Relaxed structures from a DFT study of these cases:
- Al on Ga's site with added F near the interface of amorphous Al2O3 on amorphous InGaZnO4
- Al on Ga's site near the interface of amorphous Al2O3 on amorphous InGaZnO4

They can include metastable forms and reference structures, such as a clean host or a free molecule. Learned potentials proposed many of the starting structures, and made any amorphous part.

A periodic cell (Al53Ga19In20O158Zn20, charge +1, net moment 1 μB), relaxed in HSE06:
270
Lattice="11 0 0 0 11 0 0 0 25.6374" pbc="T T T"
O 7.567 9.466 0.216
O 0.245 9.902 0.22
Ga 8.299 3.747 0.292
In 2.581 3.954 0.491
O 5.692 7.197 0.628
Zn 6.906 0.228 0.652
Zn 3.519 0.557 0.654
In 3.577 7.527 1.042
In 9.397 9.074 1.03
Ga 5.683 5.314 1.05
O 8.993 5.314 1.067
In 10.96 6.129 1.135
O 1.39 7.714 1.106
O 5.827 3.224 1.167
O 3.832 5.402 1.29
O 3.053 2.209 1.644
O 9.071 2.67 1.602
Zn 10.982 2.879 1.598
O 3.331 9.834 1.593
O 0.384 0.949 1.714
Zn 1.454 9.655 1.798
O 0.925 4.455 2.174
O 5.83 0.295 2.347
O 9.654 7.537 2.496
O 8.794 10.567 2.474
Ga 5.81 2.119 2.564
O 6.388 5.571 2.836
Zn 8.453 5.802 2.907
O 4.311 7.715 3.041
Ga 10.36 0.292 3.071
Ga 2.85 2.025 3.439
Zn 8.866 2.855 3.504
O 0.408 9.729 3.469
In 4.264 9.893 3.465
O 1.056 6.699 3.667
O 7.159 2.092 3.827
O 4.606 2.683 3.885
Zn 4.995 4.693 3.944
Ga 10.758 7.976 3.911
Ga 1.335 4.867 3.956
In 7.37 10.919 4.107
O 2.92 0.374 4.19
O 9.366 4.546 4.226
Zn 2.878 7.107 4.176
In 6.037 7.338 4.237
O 1.66 3.017 4.385
O 6.019 9.393 4.419
O 10.129 1.456 4.479
O 3.217 5.191 4.557
O 7.924 6.895 4.948
Zn 1.582 10.178 5.02
O 2.928 8.813 5.056
Ga 5.746 2.446 5.478
O 6.191 4.253 5.507
O 8.742 10.097 5.486
Zn 0.153 2.963 5.676
O 10.655 8.14 5.705
O 6.576 0.902 5.924
O 0.87 4.941 5.891
In 8.344 5.021 5.92
O 5.087 6.852 6.078
In 2.795 4.081 6.358
In 9.793 0.54 6.477
In 8.677 8.229 6.482
O 4.186 2.434 6.611
Zn 0.324 6.596 6.717
O 0.843 10.752 6.736
In 3.852 8.311 6.827
Zn 2.77 0.973 7.022
O 9.789 2.599 7.05
O 1.546 2.58 7.2
Zn 5.747 5.381 7.24
O 4.131 10.426 7.182
O 9.428 6.343 7.334
O 1.745 7.722 7.644
In 6.432 10.829 7.626
O 7.521 4.433 7.725
O 7.106 8.817 7.724
O 4.017 4.599 8.038
Ga 0.878 9.351 7.961
O 8.48 0.433 8.15
In 8.133 2.57 8.515
Ga 4.436 2.676 8.557
O 6.128 1.947 8.661
O 10.216 9.118 8.73
In 0.27 3.035 8.816
O 4.218 8.328 8.879
Zn 8.618 5.522 8.986
O 3.345 1.175 9.054
Ga 3.921 10.25 9.061
O 6.012 6.033 9.24
O 2.055 9.793 9.394
In 6.301 8.07 9.463
O 0.024 1.121 9.578
O 5.702 10.437 9.64
O 9.469 3.803 9.653
Zn 2.368 7.674 9.659
Ga 4.445 5.285 9.798
O 1.648 4.018 10.023
In 9.43 10.931 9.995
Zn 1.741 0.558 10.149
O 8.49 7.047 10.219
Ga 10.103 7.963 10.213
O 4.446 3.489 10.335
Zn 6.178 1.186 10.526
O 0.634 7.005 10.487
O 8.121 1.487 10.588
O 3.561 6.537 10.801
Ga 2.83 3.123 11.211
O 5.831 8.557 11.448
O 9.836 9.419 11.379
O 2.179 1.5 11.73
In 1.03 5.323 11.671
In 9.154 2.834 11.777
Zn 7.879 6.395 12.006
Al 4.319 7.609 12.038
O 3.453 9.266 11.968
O 5.282 1.179 12.209
O 10.918 3.651 12.314
O 8.136 4.574 12.406
O 2.768 4.389 12.51
Zn 5.023 10.314 12.488
O 5.941 6.875 12.688
O 10.105 1.071 12.839
Ga 0.938 1.27 13.075
Ga 9.842 9.058 13.206
O 8.41 7.84 13.288
Ga 2.285 9.06 13.381
O 3.432 7.236 13.522
O 0.562 8.273 13.502
Ga 5.871 2.126 13.636
Zn 4.139 5.003 13.606
O 7.723 2.242 13.748
O 0.414 5.636 13.684
O 5.785 3.949 13.875
Ga 6.712 8.158 13.932
O 1.576 10.747 13.899
Al 0.022 3.982 14.124
Al 7.716 4.109 14.052
O 6.189 9.948 14.062
O 1.005 2.528 14.358
Al 0.579 6.975 14.732
O 9.532 9.979 14.74
In 9.258 1.102 14.819
O 9.394 3.762 14.879
O 7.46 5.6 15.075
O 3.103 9.179 15.111
O 5.276 1.422 15.286
Al 3.647 7.468 15.379
O 5.704 7.542 15.414
O 4.111 5.663 15.489
Al 6.131 10.868 15.602
O 1.968 6.732 15.727
Al 1.958 10.427 15.651
O 10.194 7.239 15.758
O 3.065 3.392 15.853
Al 5.826 5.675 15.91
Al 1.396 2.505 16.106
O 0.65 4.255 16.098
Al 8.62 6.488 16.148
O 7.734 0.345 16.179
Al 2.423 5.027 16.155
Al 9.834 8.981 16.222
O 2.251 0.986 16.315
Al 4.585 2.713 16.405
O 8.142 8.244 16.385
O 0.524 9.63 16.381
O 10.528 1.862 16.486
Al 9.797 3.546 16.702
O 5.778 4.034 16.746
O 5.518 9.747 16.816
Al 6.488 8.2 17
O 8.917 5.106 17.235
O 8.076 2.777 17.286
O 3.917 7.66 17.345
O 6.673 6.33 17.436
Al 7.274 4.285 17.666
O 2.74 10.164 17.713
Al 7.855 1.115 17.77
O 4.304 1.899 17.923
O 2.489 5.202 17.908
Al 4.189 9.303 17.881
O 1.534 2.562 18.069
Al 1.016 9.571 18.082
Al 2.636 1.041 18.152
Al 2.713 6.865 18.389
O 10.317 3.489 18.522
O 10.139 9.07 18.454
Al 10.868 1.759 18.63
O 1.352 7.941 18.599
O 6.471 0.502 18.674
O 9.305 0.765 18.715
Al 1.128 4.277 18.678
O 0.85 0.181 18.828
O 6.706 8.461 18.759
O 0.1 5.728 18.906
Al 9.444 5.027 19.229
Al 7.192 6.749 19.195
O 8.93 6.82 19.334
Al 10.677 7.416 19.271
O 7.456 4.713 19.373
Al 5.107 1.486 19.484
Al 9.463 10.266 19.623
O 4.538 9.334 19.658
Al 6.362 9.95 19.824
O 3.335 0.874 19.89
O 3.454 6.719 19.981
O 0.433 1.895 20.438
O 1.861 4.225 20.368
O 5.937 6.365 20.39
O 5.963 2.786 20.462
O 7.99 10.143 20.505
Al 0.952 0.181 20.709
Al 6.135 4.6 20.818
Al 4.838 7.75 20.764
O 2.049 9.749 20.846
O 5.558 0.339 20.901
O 9.755 4.697 20.953
O 0.086 7.468 20.998
Al 3.736 10.454 20.957
Al 2.934 5.454 21.086
O 10.434 10.326 21.05
Al 1.273 2.974 21.483
O 6.191 8.774 21.472
O 4.359 4.55 21.661
Al 6.587 1.652 21.818
Al 0.041 5.771 21.81
Al 1.645 8.162 21.767
O 3.597 8.252 22.006
Al 7.585 9.61 22.14
O 8.246 2.337 22.245
O 1.804 6.278 22.158
O 7.172 4.837 22.321
Al 8.858 4.186 22.399
O 0.966 0.456 22.519
O 2.665 2.434 22.508
O 0.421 3.964 22.634
O 3.844 10.925 22.76
Al 4.122 3.333 22.921
Al 10.586 10.222 22.851
O 6.994 0.102 23.009
O 9.052 9.066 22.984
O 5.587 2.361 23.132
O 9.777 5.926 23.091
Al 2.435 0.83 23.297
O 0.75 8.849 23.264
O 5.028 6.466 23.596
Al 4.143 7.932 23.628
Al 6.568 5.762 23.711
Al 5.34 10.85 23.721
Al 9.277 7.452 23.755
Al 8.677 1.706 23.859
O 9.971 0.516 24.166
O 9.298 3.53 24.197
O 7.578 7.164 24.182
O 5.358 9.143 24.237
Al 0.086 3.918 24.323
O 4.052 3.465 24.684
O 2.825 8.067 24.756
O 2.115 0.515 24.955
Al 5.702 2.635 25.023
Al 1.032 8.394 24.997
O 6.686 4.618 25.105
O 5.183 0.805 25.227
O 7.487 1.954 25.174
O 0.999 5.113 25.213
O 10.266 7.652 25.216
Al 6.55 8.223 25.173
O 0.554 2.553 25.321
Al 0.407 0.731 25.477

A periodic cell (Al53Ga19In20O158Zn20, charge -1, net moment 1 μB), relaxed in HSE06:
270
Lattice="11 0 0 0 11 0 0 0 25.6374" pbc="T T T"
O 7.58 9.464 0.197
O 0.27 9.902 0.197
Ga 8.3 3.757 0.292
In 2.577 3.951 0.477
O 5.69 7.186 0.609
Zn 6.928 0.23 0.661
Zn 3.549 0.551 0.671
In 9.409 9.073 1.035
Ga 5.68 5.304 1.057
O 8.972 5.332 1.059
In 3.572 7.521 1.055
O 1.386 7.707 1.095
O 5.827 3.222 1.152
In 10.95 6.13 1.152
O 3.829 5.4 1.256
O 3.05 2.216 1.627
O 9.081 2.687 1.592
Zn 10.99 2.878 1.608
O 3.334 9.805 1.563
O 0.38 0.946 1.701
Zn 1.455 9.643 1.808
O 0.923 4.466 2.165
O 5.793 0.293 2.299
O 8.792 10.574 2.443
O 9.655 7.533 2.503
Ga 5.803 2.112 2.555
O 6.373 5.562 2.833
Zn 8.432 5.805 2.925
Ga 10.358 0.286 3.068
O 4.286 7.701 3.057
Ga 2.838 2.029 3.429
Zn 8.855 2.86 3.508
O 0.401 9.72 3.47
In 4.258 9.879 3.454
O 1.063 6.714 3.672
O 7.165 2.052 3.788
O 4.596 2.668 3.869
Ga 10.743 7.97 3.941
Zn 4.997 4.681 3.976
Ga 1.347 4.873 3.956
O 2.889 0.348 4.103
In 7.372 10.915 4.116
O 9.31 4.555 4.241
Zn 2.877 7.117 4.258
In 6.007 7.333 4.282
O 1.629 3.011 4.355
O 6.02 9.391 4.385
O 10.112 1.46 4.456
O 3.209 5.184 4.551
O 7.894 6.901 4.979
Zn 1.597 10.185 5.028
O 2.96 8.834 5.113
Ga 5.685 2.415 5.503
O 6.172 4.209 5.512
O 8.746 10.077 5.471
Zn 0.121 2.984 5.671
O 10.627 8.12 5.733
O 6.548 0.881 5.918
O 0.857 4.936 5.875
In 8.249 5.007 5.943
O 5.049 6.851 6.119
In 2.782 4.07 6.382
In 9.765 0.553 6.461
In 8.639 8.236 6.542
O 4.123 2.349 6.585
Zn 0.277 6.561 6.735
O 0.825 10.757 6.729
In 3.854 8.312 6.926
O 9.715 2.624 7.013
Zn 2.723 0.966 7.112
O 1.481 2.567 7.191
O 4.14 10.42 7.293
Zn 5.633 5.422 7.388
O 9.385 6.324 7.362
O 1.727 7.716 7.633
In 6.359 10.835 7.66
O 7.415 4.456 7.778
O 7.054 8.835 7.798
Ga 0.821 9.332 7.931
O 3.987 4.524 8.011
O 8.429 0.442 8.125
In 8.076 2.571 8.482
Ga 4.409 2.748 8.56
O 6.07 1.901 8.653
O 10.139 9.086 8.682
In 0.237 3.053 8.815
Zn 8.542 5.535 9.001
O 4.195 8.352 9.015
O 3.322 1.207 9.123
Ga 3.877 10.252 9.18
O 5.92 6.13 9.293
O 1.975 9.808 9.368
O 10.94 1.15 9.615
O 9.415 3.804 9.623
Zn 2.276 7.651 9.614
In 6.292 8.162 9.633
O 5.676 10.397 9.811
O 1.683 3.929 10.009
In 9.36 10.907 9.951
Zn 1.653 0.555 10.151
O 8.335 7.062 10.242
Ga 9.993 7.916 10.169
O 4.525 3.47 10.383
Ga 4.696 5.332 10.389
O 0.51 6.957 10.425
Zn 6.132 1.25 10.555
O 8.081 1.481 10.592
O 3.261 6.514 10.827
Ga 2.872 3.041 11.182
O 9.769 9.382 11.339
In 1.23 5.363 11.599
O 2.187 1.441 11.743
In 9.186 2.843 11.683
O 3.39 9.272 11.874
Zn 7.532 6.261 11.966
Al 4.239 7.523 12.024
O 5.833 8.467 11.994
O 5.424 5.992 12.05
O 10.935 3.725 12.174
O 5.253 1.207 12.252
O 8.122 4.507 12.41
Zn 4.992 10.316 12.382
O 2.848 4.285 12.508
O 10.151 1.16 12.851
Ga 0.979 1.292 13.111
Ga 9.796 8.909 13.12
O 8.287 7.742 13.223
Zn 4.352 4.94 13.442
Ga 2.295 9.086 13.353
O 3.378 7.328 13.528
O 0.562 8.248 13.461
Ga 5.928 2.04 13.705
O 0.613 5.581 13.683
O 7.777 2.186 13.836
Ga 6.668 8.423 13.763
Al 0.004 3.977 13.92
O 1.548 10.749 13.932
O 5.865 3.846 14.019
Al 7.759 4.047 14.071
O 6.25 10.175 14.082
O 1.031 2.622 14.357
O 9.501 9.916 14.607
Al 0.654 6.951 14.688
In 9.298 1.047 14.805
O 9.482 3.851 14.85
O 7.478 5.558 15.058
O 3.095 9.202 15.122
O 5.756 7.591 15.244
Al 3.67 7.487 15.336
O 5.319 1.439 15.389
O 4.147 5.679 15.391
O 10.207 7.214 15.633
Al 1.947 10.424 15.675
Al 6.191 10.919 15.675
Al 5.847 5.663 15.844
O 1.997 6.747 15.758
O 3.08 3.391 15.877
Al 1.401 2.526 16.121
Al 2.498 5.042 16.14
Al 8.641 6.471 16.08
Al 9.835 8.954 16.069
O 7.83 0.285 16.235
O 2.235 0.992 16.319
O 10.535 1.868 16.429
Al 4.604 2.741 16.436
O 0.71 4.258 16.39
O 8.199 8.228 16.384
O 0.467 9.649 16.392
Al 9.851 3.564 16.68
O 5.761 4.074 16.794
O 5.537 9.744 16.801
Al 6.514 8.203 16.934
O 8.085 2.779 17.235
O 8.928 5.117 17.213
O 3.977 7.666 17.304
O 6.665 6.373 17.372
Al 7.298 4.285 17.632
O 2.728 10.153 17.699
Al 7.908 1.131 17.782
O 4.296 1.905 17.943
O 2.597 5.218 17.902
Al 4.198 9.311 17.852
O 1.537 2.53 18.113
Al 0.984 9.565 18.102
Al 2.632 1.034 18.162
Al 2.758 6.884 18.352
O 10.291 3.474 18.53
Al 1.124 4.313 18.499
O 1.382 7.932 18.571
O 10.191 9.07 18.572
O 6.493 0.52 18.654
Al 10.895 1.78 18.705
O 6.736 8.48 18.715
O 9.335 0.792 18.757
O 0.096 5.739 18.847
O 0.862 0.179 18.86
Al 7.203 6.767 19.145
Al 9.458 5.027 19.216
O 7.462 4.716 19.337
O 8.936 6.813 19.341
Al 10.692 7.414 19.27
Al 5.117 1.482 19.481
O 4.557 9.337 19.632
Al 9.49 10.284 19.66
Al 6.385 9.951 19.794
O 3.344 0.853 19.897
O 3.472 6.754 19.965
O 1.838 4.263 20.303
O 5.953 6.372 20.348
O 0.44 1.887 20.488
O 5.983 2.784 20.45
O 7.999 10.158 20.503
Al 0.971 0.175 20.741
Al 4.858 7.752 20.748
Al 6.149 4.606 20.78
O 2.055 9.732 20.843
O 5.577 0.334 20.884
O 9.773 4.694 20.943
Al 2.938 5.457 21.024
O 0.113 7.445 20.992
Al 3.749 10.431 20.958
O 10.437 10.354 21.097
Al 1.303 3.021 21.442
O 6.213 8.768 21.449
O 4.364 4.551 21.609
Al 6.597 1.65 21.811
Al 0.071 5.76 21.805
Al 1.662 8.152 21.764
O 3.627 8.28 21.997
O 1.845 6.278 22.144
Al 7.594 9.612 22.132
O 8.257 2.337 22.237
O 7.18 4.845 22.293
Al 8.864 4.194 22.383
O 1.006 0.423 22.549
O 2.681 2.447 22.474
O 0.463 3.989 22.626
O 3.864 10.936 22.753
Al 4.136 3.353 22.894
Al 10.604 10.22 22.88
O 6.994 0.099 22.999
O 9.055 9.064 22.986
O 5.602 2.385 23.112
O 9.79 5.93 23.076
Al 2.467 0.855 23.301
O 0.753 8.822 23.26
O 5.033 6.453 23.549
Al 4.151 7.918 23.62
Al 6.573 5.756 23.695
Al 5.351 10.838 23.722
Al 9.283 7.449 23.751
Al 8.698 1.722 23.855
O 9.984 0.525 24.165
O 9.312 3.54 24.175
O 7.581 7.155 24.17
O 5.369 9.13 24.226
Al 0.097 3.929 24.312
O 4.051 3.47 24.657
O 2.833 8.046 24.745
O 2.147 0.546 24.959
Al 5.709 2.644 25.007
Al 1.042 8.379 24.996
O 6.685 4.608 25.081
O 5.194 0.812 25.206
O 7.5 1.96 25.16
O 0.992 5.128 25.208
O 10.263 7.653 25.215
Al 6.561 8.217 25.172
O 0.562 2.563 25.311
Al 0.434 0.737 25.477

A periodic cell (Al52Ga20In20O158Zn20), relaxed in r2SCAN:
270
Lattice="11 0 0 0 11 0 0 0 25.6374" pbc="T T T"
O 7.59 9.49 0.2
O 0.287 9.92 0.226
Ga 8.29 3.763 0.303
In 2.574 3.949 0.494
O 5.699 7.182 0.618
Zn 6.976 0.263 0.688
Zn 3.559 0.53 0.678
Ga 5.696 5.301 1.068
O 8.975 5.338 1.062
In 3.581 7.518 1.08
O 1.395 7.722 1.115
In 9.422 9.091 1.05
O 5.855 3.23 1.154
In 10.956 6.148 1.163
O 3.842 5.389 1.301
O 3.09 2.196 1.626
O 9.074 2.663 1.583
Zn 10.975 2.892 1.633
O 3.349 9.806 1.59
O 0.411 0.973 1.734
Zn 1.47 9.637 1.837
O 0.943 4.462 2.151
O 5.829 0.285 2.333
O 8.796 10.616 2.438
O 9.644 7.545 2.526
Ga 5.79 2.117 2.552
O 6.409 5.549 2.844
Zn 8.455 5.817 2.93
Ga 10.371 0.308 3.084
O 4.314 7.694 3.084
Ga 2.839 2.014 3.421
Zn 8.848 2.873 3.491
O 0.393 9.726 3.48
In 4.286 9.876 3.489
O 1.051 6.725 3.672
O 7.148 2.107 3.806
O 4.587 2.697 3.864
Ga 1.319 4.881 3.94
Zn 4.991 4.708 3.953
Ga 10.728 7.978 3.975
In 7.391 10.915 4.111
O 2.914 0.36 4.171
O 9.401 4.55 4.204
Zn 2.871 7.129 4.255
In 6.061 7.318 4.3
O 1.643 3.011 4.357
O 10.095 1.473 4.478
O 3.204 5.203 4.543
O 6.04 9.381 4.46
O 7.973 6.895 4.994
Zn 1.596 10.157 5.011
O 2.977 8.828 5.136
Ga 5.726 2.424 5.451
O 6.171 4.229 5.529
O 8.762 10.065 5.497
Zn 0.083 2.964 5.621
O 10.724 8.162 5.786
O 6.557 0.879 5.888
O 0.826 4.91 5.853
In 8.357 4.987 5.935
O 5.102 6.808 6.155
In 2.753 4.03 6.302
In 9.781 0.544 6.506
O 4.104 2.335 6.534
In 8.698 8.24 6.602
Zn 0.34 6.537 6.728
O 0.875 10.755 6.735
In 3.907 8.277 6.939
Zn 2.67 0.896 6.99
O 9.7 2.647 7.018
O 1.476 2.539 7.161
Zn 5.726 5.33 7.285
O 4.174 10.386 7.315
O 9.469 6.303 7.363
O 1.803 7.646 7.638
In 6.371 10.805 7.602
O 7.473 4.483 7.779
O 7.014 8.796 7.8
Ga 0.809 9.245 7.835
O 3.97 4.494 8.032
O 8.393 0.427 8.161
Ga 4.336 2.587 8.448
In 8.066 2.58 8.485
O 6.04 1.897 8.564
O 10.121 9.025 8.579
In 0.24 3.056 8.775
Zn 8.67 5.51 8.988
O 3.218 1.132 9.062
O 4.234 8.354 9.109
Ga 3.782 10.222 9.176
O 5.878 5.935 9.375
O 1.914 9.724 9.373
O 10.809 1.179 9.63
Zn 2.267 7.632 9.62
In 6.364 7.919 9.58
O 9.462 3.829 9.652
Ga 4.31 5.135 9.807
O 5.573 10.706 9.861
O 1.728 3.922 10.004
Zn 1.499 0.489 10.062
Ga 10.062 7.958 10.122
In 9.191 10.954 10.06
O 8.411 7.06 10.193
O 4.487 3.311 10.321
O 0.555 6.956 10.441
O 7.95 1.632 10.596
Zn 5.988 1.672 10.595
O 3.284 6.341 10.794
O 6.257 9.757 10.769
Ga 2.846 2.92 11.174
O 9.838 9.407 11.318
In 1.181 5.306 11.614
O 2.113 1.331 11.667
In 9.188 2.895 11.677
O 3.57 9.292 11.923
Zn 7.872 6.391 11.985
Ga 4.159 7.457 12.024
O 5.157 1.303 12.291
O 10.93 3.707 12.278
O 5.985 7.398 12.258
O 8.084 4.581 12.395
Zn 5.11 10.39 12.415
O 2.825 4.179 12.493
O 10.079 1.086 12.789
Ga 0.911 1.236 13.046
Ga 9.862 9.028 13.131
O 8.417 7.812 13.281
O 0.59 8.301 13.446
Ga 2.339 9.115 13.358
O 3.207 7.282 13.556
Ga 5.911 2.104 13.711
O 0.643 5.606 13.684
O 7.748 2.247 13.808
Ga 6.697 8.236 13.828
Zn 3.938 4.444 13.912
O 1.586 10.755 13.921
O 5.803 3.927 13.978
O 6.244 10.034 14.021
Al 0.061 3.998 14.064
Al 7.747 4.105 14.055
O 1.008 2.519 14.325
Al 0.671 7.002 14.667
O 9.542 9.972 14.658
In 9.281 1.087 14.791
O 9.443 3.84 14.851
O 7.47 5.609 15.041
O 3.158 9.227 15.123
O 5.717 7.556 15.311
O 5.304 1.418 15.362
Al 3.638 7.495 15.38
O 4.093 5.694 15.457
O 10.232 7.242 15.643
Al 6.171 10.869 15.609
Al 1.989 10.439 15.675
O 3.114 3.43 15.757
Al 5.826 5.684 15.847
O 1.959 6.794 15.815
Al 1.382 2.504 16.082
O 0.688 4.257 16.111
Al 8.673 6.489 16.059
Al 9.854 8.979 16.115
O 7.787 0.313 16.189
Al 2.401 5.069 16.17
O 2.281 1.018 16.311
Al 4.607 2.723 16.436
O 8.186 8.233 16.362
O 0.515 9.656 16.382
O 10.54 1.88 16.46
Al 9.81 3.573 16.679
O 5.765 4.064 16.752
O 5.54 9.733 16.789
Al 6.518 8.194 16.961
O 8.079 2.797 17.239
O 8.93 5.138 17.2
O 3.957 7.663 17.334
O 6.65 6.352 17.402
Al 7.284 4.317 17.636
O 2.748 10.171 17.694
Al 7.873 1.134 17.759
O 2.53 5.196 17.918
Al 4.207 9.312 17.864
O 4.286 1.944 17.952
O 1.543 2.584 18.057
Al 1.007 9.578 18.094
Al 2.631 1.053 18.166
Al 2.739 6.875 18.38
O 10.313 3.503 18.507
O 10.18 9.087 18.523
O 6.471 0.521 18.645
Al 10.876 1.783 18.645
O 1.378 7.947 18.592
O 9.316 0.792 18.723
Al 1.142 4.294 18.678
O 6.749 8.488 18.726
O 0.875 0.21 18.82
O 0.11 5.743 18.879
Al 9.454 5.04 19.231
Al 7.206 6.774 19.168
O 7.482 4.722 19.347
O 8.942 6.831 19.343
Al 10.694 7.431 19.28
Al 5.115 1.499 19.493
O 4.556 9.336 19.641
Al 9.473 10.29 19.645
Al 6.379 9.958 19.808
O 3.334 0.874 19.901
O 3.462 6.736 19.984
O 0.443 1.919 20.439
O 1.863 4.244 20.37
O 5.948 6.372 20.355
O 5.995 2.789 20.453
O 7.994 10.176 20.512
Al 0.977 0.202 20.715
Al 6.154 4.607 20.798
Al 4.854 7.75 20.769
O 2.054 9.752 20.831
O 5.569 0.339 20.885
O 9.784 4.701 20.95
O 0.11 7.468 21.005
Al 3.751 10.444 20.968
Al 2.951 5.464 21.087
O 10.447 10.368 21.068
Al 1.287 2.988 21.496
O 6.218 8.766 21.454
O 4.379 4.55 21.628
Al 6.608 1.646 21.825
Al 0.065 5.778 21.832
Al 1.663 8.177 21.777
O 3.62 8.292 22.006
Al 7.597 9.612 22.144
O 8.271 2.336 22.243
O 1.835 6.291 22.175
O 7.192 4.852 22.298
Al 8.873 4.195 22.397
O 1.004 0.479 22.52
O 2.692 2.453 22.497
O 0.445 3.984 22.648
O 3.868 10.935 22.764
Al 4.145 3.357 22.918
Al 10.609 10.247 22.869
O 6.988 0.097 23.003
O 9.071 9.078 22.982
O 5.612 2.388 23.12
O 9.781 5.941 23.089
Al 2.471 0.856 23.311
O 0.775 8.871 23.266
O 5.026 6.45 23.527
Al 4.151 7.921 23.633
Al 6.576 5.769 23.698
Al 5.353 10.837 23.749
Al 9.28 7.465 23.765
Al 8.716 1.73 23.87
O 10.006 0.534 24.173
O 9.315 3.545 24.192
O 7.576 7.176 24.176
O 5.37 9.128 24.242
Al 0.099 3.943 24.342
O 4.062 3.479 24.677
O 2.835 8.052 24.756
O 2.152 0.538 24.966
Al 5.716 2.644 25.016
Al 1.052 8.401 25.007
O 6.691 4.614 25.075
O 5.199 0.816 25.228
O 7.505 1.954 25.164
O 1 5.161 25.204
O 10.276 7.671 25.217
Al 6.569 8.235 25.198
O 0.584 2.578 25.336
Al 0.449 0.748 25.507
